Relaxed surfaces of ZnPt (P4/mmm)

Miller indices refer to the conventional cell with roughly a = 2.8 Å, c = 3.5 Å. A slab's termination, or an adsorbate's site, needn't be the most stable one. Unless it was free, the lattice is the bulk crystal's, which may come from another functional.

A (101) slab (4 Pt and 4 Zn atoms), relaxed in RPBE:
8
Lattice="2.9007 0 0 0 4.5879 0 0 0 20.9621" pbc="T T F"
Zn 0 0.133 7.007
Pt 1.45 2.443 7.222
Pt 1.45 0.451 9.346
Zn 0 2.768 9.397
Zn 0 0.906 11.565
Pt 1.45 3.223 11.616
Pt 1.45 1.231 13.74
Zn 0 3.541 13.955

A (101) slab with H added as an adsorbate (1 H, 8 Pt and 8 Zn atoms), relaxed in RPBE with the first 8 atoms held:
17
Lattice="2.9007 4.5879 0 -2.9007 4.5879 0 0 0 20.9621" pbc="T T F"
Zn 0 0.133 5.757
Zn 0 4.72 5.757
Pt -1.45 2.443 5.972
Pt 1.45 2.443 5.972
Zn 0 2.768 8.147
Pt -1.45 5.039 8.096
Pt 1.45 5.039 8.096
Zn 0 7.355 8.147
Zn 0.004 0.9 10.318
Zn -0.004 5.488 10.318
Pt -1.45 3.182 10.366
Pt 1.45 3.226 10.37
Pt -1.45 5.88 12.495
Pt 1.45 5.876 12.576
Zn -0.017 3.587 12.675
Zn 0.017 8.175 12.675
H 1.45 5.28 14.06

A (101) slab with H added as an adsorbate (1 H, 8 Pt and 8 Zn atoms), relaxed in RPBE with the first 8 atoms held:
17
Lattice="2.9007 4.5879 0 -2.9007 4.5879 0 0 0 20.9621" pbc="T T F"
Zn 0 0.133 5.757
Zn 0 4.72 5.757
Pt -1.45 2.443 5.972
Pt 1.45 2.443 5.972
Zn 0 2.768 8.147
Pt -1.45 5.039 8.096
Pt 1.45 5.039 8.096
Zn 0 7.355 8.147
Zn 0 0.902 10.321
Zn 0 5.481 10.302
Pt -1.447 3.207 10.368
Pt 1.447 3.207 10.368
Pt -1.428 5.752 12.55
Pt 1.428 5.752 12.55
Zn 0 3.487 12.695
Zn 0 8.003 12.668
H 0 0.846 13.508

A (101) slab with S added as an adsorbate (8 Pt, 1 S and 8 Zn atoms), relaxed in RPBE with the first 8 atoms held:
17
Lattice="2.9007 4.5879 0 -2.9007 4.5879 0 0 0 20.9621" pbc="T T F"
Zn 0 0.133 5.757
Zn 0 4.72 5.757
Pt -1.45 2.443 5.972
Pt 1.45 2.443 5.972
Zn 0 2.768 8.147
Pt -1.45 5.039 8.096
Pt 1.45 5.039 8.096
Zn 0 7.355 8.147
Zn 0 0.906 10.332
Zn 0 5.519 10.311
Pt -1.427 3.22 10.371
Pt 1.427 3.22 10.371
Pt -1.409 5.971 12.566
Pt 1.409 5.971 12.566
Zn 0 8.317 12.579
Zn 0 3.454 12.769
S 0 5.152 14.311

A (101) slab with S added as an adsorbate (8 Pt, 1 S and 8 Zn atoms), relaxed in RPBE with the first 8 atoms held:
17
Lattice="2.9007 4.5879 0 -2.9007 4.5879 0 0 0 20.9621" pbc="T T F"
Zn 0 0.133 5.757
Zn 0 4.72 5.757
Pt -1.45 2.443 5.972
Pt 1.45 2.443 5.972
Zn 0 2.768 8.147
Pt -1.45 5.039 8.096
Pt 1.45 5.039 8.096
Zn 0 7.355 8.147
Zn 0.022 0.899 10.293
Zn -0.022 5.487 10.293
Pt -1.45 3.217 10.381
Pt 1.45 3.21 10.419
Pt 1.45 5.776 12.395
Pt -1.45 5.919 12.527
Zn 0.029 3.477 12.764
Zn -0.029 8.065 12.764
S -1.45 4.395 14.326
